Relaxed crystal structures

CaCu2O4 (I41/a), relaxed in r2SCAN+rVV10:
{"group": "I4_1/a", "origin": 2, "cell": {"a": 5.672, "c": 9.382}, "sites": [["Ca", "4a", 0, 0.25, 0.125], ["Cu", "8d", 0, 0, 0.5], ["O", "16f", 0.1416, 0.0258, 0.3255]]}

CaZnF4 (I41/a), relaxed in r2SCAN+rVV10:
{"group": "I4_1/a", "origin": 2, "cell": {"a": 5.233, "c": 10.916}, "sites": [["Ca", "4a", 0, 0.25, 0.125], ["Zn", "4b", 0, 0.25, 0.625], ["F", "16f", 0.182, 0.0079, 0.2845]]}

CaSnF6 (R-3), relaxed in r2SCAN+rVV10:
{"group": "R-3", "cell": {"a": 5.235, "c": 15.132}, "sites": [["Ca", "3a", 0, 0, 0], ["Sn", "3b", 0, 0, 0.5], ["F", "18f", 0.0243, 0.3675, 0.2433]]}

CaSnF6 (Fm-3m), relaxed in r2SCAN+rVV10:
{"group": "Fm-3m", "cell": {"a": 8.402}, "sites": [["Ca", "4a", 0, 0, 0], ["Sn", "4b", 0.5, 0.5, 0.5], ["F", "24e", 0.2661, 0, 0]]}

CaSeO4 (I41/a), relaxed in r2SCAN+rVV10:
{"group": "I4_1/a", "origin": 2, "cell": {"a": 5.035, "c": 11.549}, "sites": [["Ca", "4a", 0, 0.25, 0.125], ["Se", "4b", 0, 0.25, 0.625], ["O", "16f", 0.1329, 0.0084, 0.7019]]}

CaMoO4 (I41/a), relaxed in r2SCAN+rVV10:
{"group": "I4_1/a", "origin": 2, "cell": {"a": 5.201, "c": 11.308}, "sites": [["Ca", "4a", 0, 0.25, 0.125], ["Mo", "4b", 0, 0.25, 0.625], ["O", "16f", 0.1527, 0.0074, 0.7103]]}

Ca3BN3 (P4/mmm), relaxed in r2SCAN+rVV10:
{"group": "P4/mmm", "cell": {"a": 3.536, "c": 8.079}, "sites": [["Ca", "1a", 0, 0, 0], ["Ca", "2h", 0.5, 0.5, 0.2776], ["B", "1b", 0, 0, 0.5], ["N", "1c", 0.5, 0.5, 0], ["N", "2g", 0, 0, 0.3334]]}

BN (P63/mmc), relaxed in r2SCAN+rVV10:
{"group": "P6_3/mmc", "cell": {"a": 2.501, "c": 6.526}, "sites": [["B", "2c", "1/3", "2/3", 0.25], ["N", "2d", "1/3", "2/3", 0.75]]}
